Relaxed structures from a DFT study of the aqueous cleavage of the Si-N bond of Si(NH2)3-NHSi(CH3)3 (a cluster model of SiCN) by HF with H3O⁺; 3 further explicit waters, its parts already together

They can include metastable forms and fragments. Learned potentials proposed many of the starting structures.

The reactants' complex (3 C, 1 F, 26 H, 4 N, 4 O and 2 Si atoms, charge +1, singlet), relaxed in B3LYP-D4 in a continuum of water:
40
pbc="F F F"
C 1.298 -1.717 -3.638
Si 1.758 -1.548 -1.837
C 2.431 -3.15 -1.162
C 2.961 -0.138 -1.606
N 0.307 -1.181 -0.888
Si -0.464 0.282 -0.634
N -2.038 -0.076 0.181
N -0.56 1.27 -1.981
N 0.321 1.319 0.633
F -3.123 2.01 1.306
O -2.357 1.626 3.755
O -1.381 -1.938 2.209
O -1.196 3.664 0.81
O -0.109 0.263 3.208
H 2.186 -1.944 -4.251
H 0.851 -0.784 -4.018
H 0.566 -2.529 -3.782
H 2.713 -3.049 -0.102
H 1.684 -3.957 -1.244
H 3.325 -3.46 -1.727
H 3.229 -0.015 -0.544
H 2.539 0.815 -1.967
H 3.888 -0.327 -2.173
H -0.078 -1.98 -0.379
H -1.92 -0.792 0.943
H -2.507 0.785 0.628
H -0.728 0.897 -2.912
H -0.725 2.273 -1.927
H 1.316 1.473 0.427
H 0.267 0.912 1.6
H -0.889 0.809 3.505
H -2.243 2.495 4.168
H -2.686 1.813 2.83
H -1.34 4.11 -0.038
H -0.134 2.27 0.688
H -2.097 -2.216 2.799
H -2.021 3.124 0.973
H -2.718 -0.469 -0.482
H -0.877 -1.256 2.714
H 0.549 0.316 3.918

The products' complex (3 C, 1 F, 26 H, 4 N, 4 O and 2 Si atoms, charge +1, singlet), relaxed in B3LYP-D4 in a continuum of water:
40
pbc="F F F"
C 4.276 -1.678 1.302
Si 2.797 -0.575 0.985
C 3.262 0.792 -0.201
C 1.363 -1.589 0.354
N 2.236 0.216 2.461
Si -2.243 0.859 -1.252
N -2.163 0.233 0.593
N -3.923 -0.154 -1.409
N -0.478 1.642 -1.052
F -1.453 -0.612 -1.693
O -3.02 2.249 -0.623
O -1.798 -3.196 -0.77
O -2.365 1.388 -2.88
O 0.01 1.692 1.822
H 4.615 -2.159 0.369
H 5.122 -1.101 1.712
H 4.028 -2.476 2.023
H 4.084 1.404 0.208
H 3.601 0.373 -1.163
H 2.408 1.458 -0.4
H 1.642 -2.135 -0.562
H 0.499 -0.95 0.117
H 1.043 -2.331 1.104
H -0.098 2.408 2.465
H -3.048 0.406 1.08
H -1.972 -0.77 0.671
H -4.02 -0.528 -2.358
H -4.024 -0.955 -0.776
H -0.448 2.546 -1.53
H -0.188 1.811 -0.074
H 0.249 1.061 -1.478
H -3.217 2.913 -1.298
H -1.987 0.781 -3.53
H -1.435 0.714 1.153
H -1.672 -2.298 -1.134
H 1.932 -0.424 3.199
H 2.91 0.859 2.884
H -4.734 0.451 -1.25
H 0.833 1.179 2.1
H -2.624 -3.506 -1.169

An intermediate (3 C, 1 F, 26 H, 4 N, 4 O and 2 Si atoms, charge +1, singlet), relaxed in B3LYP-D4 in a continuum of water:
40
pbc="F F F"
C -1.226 -1.162 2.795
Si -0.382 0.295 1.979
C -1.523 1.772 1.964
C 1.217 0.686 2.859
N -0.026 -0.068 0.283
Si 1.007 -1.314 -0.348
N 1.301 -1.432 -2.035
N -0.443 -2.615 -0.496
N 2.623 -0.216 -0.135
F 1.674 -2.31 0.78
O 0.978 2.374 -0.764
O -2.626 -1.267 -1.884
O -0.818 2.802 -2.762
O -0.822 0.106 -3.398
H -0.573 -2.05 2.796
H -1.486 -0.93 3.841
H -2.156 -1.423 2.263
H -2.433 1.559 1.378
H -1.032 2.654 1.523
H -1.836 2.031 2.989
H 1.757 1.513 2.371
H 1.001 0.991 3.896
H 1.886 -0.189 2.908
H -0.907 -0.05 -0.243
H 0.942 -2.216 -2.577
H -0.033 -0.269 -2.948
H -0.165 -3.492 -0.95
H -0.793 -2.875 0.431
H 2.576 0.659 -0.67
H 2.782 0.058 0.839
H 3.471 -0.711 -0.431
H 0.593 1.556 -0.351
H -0.147 2.756 -2.035
H 2.16 -1.084 -2.455
H -2.04 -0.693 -2.442
H -0.412 3.354 -3.448
H 1.021 3.024 -0.047
H -1.257 -2.235 -1.019
H -0.808 1.073 -3.202
H -3.046 -0.662 -1.255

An intermediate (3 C, 1 F, 26 H, 4 N, 4 O and 2 Si atoms, charge +1, singlet), relaxed in B3LYP-D4 in a continuum of water:
40
pbc="F F F"
C -0.884 -1.216 2.842
Si -0.191 0.37 2.118
C -1.259 1.8 2.696
C 1.571 0.637 2.689
N -0.247 0.404 0.366
Si 0.468 -0.779 -0.776
N 1.321 -2.136 -1.975
N -1.022 -2.061 -0.599
N 2.12 0.257 -1.027
F 1.274 -1.636 0.458
O 0.702 2.908 -0.353
O -1.626 -1.866 -3.748
O -1.125 2.512 -2.356
O -0.223 -0.137 -2.213
H -0.283 -2.09 2.548
H -0.902 -1.166 3.944
H -1.919 -1.381 2.497
H -2.294 1.694 2.33
H -0.869 2.764 2.332
H -1.295 1.843 3.798
H 1.971 1.582 2.288
H 1.617 0.69 3.789
H 2.229 -0.181 2.358
H -1.17 0.706 0.045
H 0.83 -3.035 -2.01
H 1.377 -1.807 -2.943
H -0.779 -2.874 -0.025
H -1.819 -1.613 -0.138
H 2.561 0.134 -1.943
H 1.939 1.263 -0.932
H 2.826 0.023 -0.323
H 0.365 2.041 0.025
H -2.023 2.644 -2.017
H 2.275 -2.361 -1.676
H -1.152 -1.15 -3.253
H -0.532 2.842 -1.64
H 0.654 3.547 0.373
H -1.373 -2.409 -1.499
H -0.583 0.777 -2.19
H -2.53 -1.538 -3.861

An intermediate (3 C, 1 F, 26 H, 4 N, 4 O and 2 Si atoms, charge +1, singlet), relaxed in B3LYP-D4 in a continuum of water:
40
pbc="F F F"
C 2.225 -1.024 1.894
Si 0.631 -0.072 1.833
C 0.814 1.742 2.171
C -0.682 -0.856 2.891
N -0.022 -0.245 0.117
Si 0.874 0.463 -1.347
N 1.663 -1.337 -1.646
N 2.439 1.084 -1.103
N -0.054 0.269 -2.799
F 0.156 1.987 -1.021
O -2.177 3.172 -0.234
O -0.785 -2.883 -0.965
O -2.844 0.559 0.185
O -2.509 -1.064 -2.087
H 2.608 -1.035 2.927
H 2.067 -2.069 1.581
H 2.994 -0.577 1.247
H 1.586 2.201 1.537
H 1.101 1.888 3.225
H -0.138 2.27 2.001
H -0.846 -1.907 2.605
H -1.639 -0.319 2.802
H -0.375 -0.835 3.95
H -0.981 0.159 0.13
H 2.186 -1.371 -2.527
H 0.955 -2.083 -1.684
H 3.303 0.559 -1.194
H 2.597 2.067 -0.906
H -0.432 1.119 -3.213
H -3.228 0.412 1.062
H -1.695 -0.593 -2.397
H -1.317 2.862 -0.584
H -2.614 3.606 -0.982
H -2.757 1.538 0.083
H 0.279 -0.349 -3.537
H -1.184 -3.557 -0.396
H -2.78 -0.542 -1.302
H 2.326 -1.613 -0.914
H -1.537 -2.374 -1.358
H -0.21 -1.252 -0.045

An intermediate (3 C, 1 F, 26 H, 4 N, 4 O and 2 Si atoms, charge +1, singlet), relaxed in B3LYP-D4 in a continuum of water:
40
pbc="F F F"
C 0.415 4.122 0.218
Si 0.716 2.377 0.841
C -0.199 2.148 2.465
C 2.555 2.15 1.149
N 0.136 1.301 -0.387
Si 0.102 -0.456 -0.477
N -0.673 -0.604 -2.1
N 1.926 -0.619 -1.203
N -1.625 -0.599 0.46
F 0.83 -0.657 1.062
O 0.12 -2.413 -0.489
O -2.075 -3.661 -1.249
O 0.923 -3.322 1.899
O -3.264 -1.408 -2.174
H -0.659 4.302 0.039
H 0.763 4.867 0.953
H 0.951 4.306 -0.728
H -1.281 2.319 2.332
H -0.063 1.129 2.861
H 0.164 2.858 3.228
H 2.92 2.857 1.913
H 2.777 1.13 1.498
H 3.13 2.325 0.224
H -0.266 1.783 -1.188
H -2.319 -1.029 -2.184
H -0.292 -1.359 -2.673
H 2.628 -0.347 -0.509
H 2.166 -1.564 -1.517
H -2.304 0.042 0.043
H -2.055 -1.528 0.458
H -1.521 -0.32 1.439
H -0.709 -2.904 -0.782
H 1.749 -3.83 1.918
H -0.583 0.245 -2.658
H -2.642 -2.92 -1.593
H 1.177 -2.416 2.145
H 0.425 -2.836 0.36
H 2.049 0.005 -2.004
H -3.536 -1.45 -3.103
H -2.556 -4.025 -0.489

An intermediate (3 C, 1 F, 26 H, 4 N, 4 O and 2 Si atoms, charge +1, singlet), relaxed in B3LYP-D4 in a continuum of water:
40
pbc="F F F"
C -0.693 -2.683 1.113
Si -0.208 -2.373 -0.653
C -1.531 -2.97 -1.822
C 1.46 -3.039 -1.134
N -0.173 -0.557 -0.905
Si 0.947 0.702 0.062
N 2.355 0.566 -1.272
N 2.067 1.908 1.119
N -0.337 0.729 1.502
F 1.726 -0.583 0.848
O -2.747 0.742 -0.233
O -1.893 3.148 0.149
O 0.295 2.004 -0.777
O -0.205 3.622 2.048
H -0.864 -3.762 1.261
H -1.632 -2.159 1.356
H 0.085 -2.357 1.819
H -1.282 -2.724 -2.867
H -2.506 -2.515 -1.583
H -1.639 -4.065 -1.748
H 1.424 -4.14 -1.164
H 1.742 -2.685 -2.139
H 2.242 -2.733 -0.424
H -0.93 3.563 1.331
H 2.252 -0.236 -1.903
H 3.283 0.457 -0.85
H 2.579 1.441 1.874
H 2.764 2.406 0.557
H -0.362 1.647 1.974
H -0.137 0.022 2.215
H -1.298 0.566 1.165
H -3.582 0.57 0.226
H -0.546 2.455 -0.452
H 2.387 1.4 -1.868
H -0.629 3.984 2.839
H -2.54 1.734 -0.107
H -1.142 -0.21 -0.776
H 1.482 2.643 1.549
H -0.015 -0.384 -1.905
H -2.2 3.865 -0.424

An intermediate (3 C, 1 F, 26 H, 4 N, 4 O and 2 Si atoms, charge +1, singlet), relaxed in B3LYP-D4 in a continuum of water:
40
pbc="F F F"
C 2.781 0.486 -1.268
Si 1.602 -0.864 -0.769
C 0.844 -1.806 -2.183
C 2.439 -2.038 0.416
N 0.254 -0.12 0.207
Si -1.012 1.216 -0.473
N 0.27 2.617 0.042
N -2.123 -0.264 -1.148
N -1.826 1.207 1.14
F -0.194 1.155 -1.98
O -2.141 2.373 -1.084
O -1.27 -2.48 1.202
O 1.677 1.372 2.355
O -3.427 -0.907 1.747
H 3.103 1.061 -0.384
H 3.682 0.04 -1.722
H 2.332 1.18 -1.991
H 0.371 -1.138 -2.916
H 1.624 -2.393 -2.696
H 0.085 -2.513 -1.811
H 2.829 -1.504 1.298
H 1.743 -2.817 0.767
H 3.288 -2.539 -0.079
H 0.702 0.279 1.049
H 0.916 2.845 -0.719
H -0.239 3.477 0.262
H -1.962 -1.178 -0.714
H -3.112 -0.046 -1
H -1.194 1.168 1.941
H -2.408 2.035 1.274
H 1.371 1.408 3.274
H -2.012 2.576 -2.02
H -2.866 -0.085 1.534
H 0.843 2.391 0.868
H -1.523 -3.202 0.608
H 2.624 1.17 2.412
H -3.665 -0.823 2.682
H -1.995 -0.389 -2.156
H -0.293 -0.913 0.587
H -2.119 -2.031 1.447
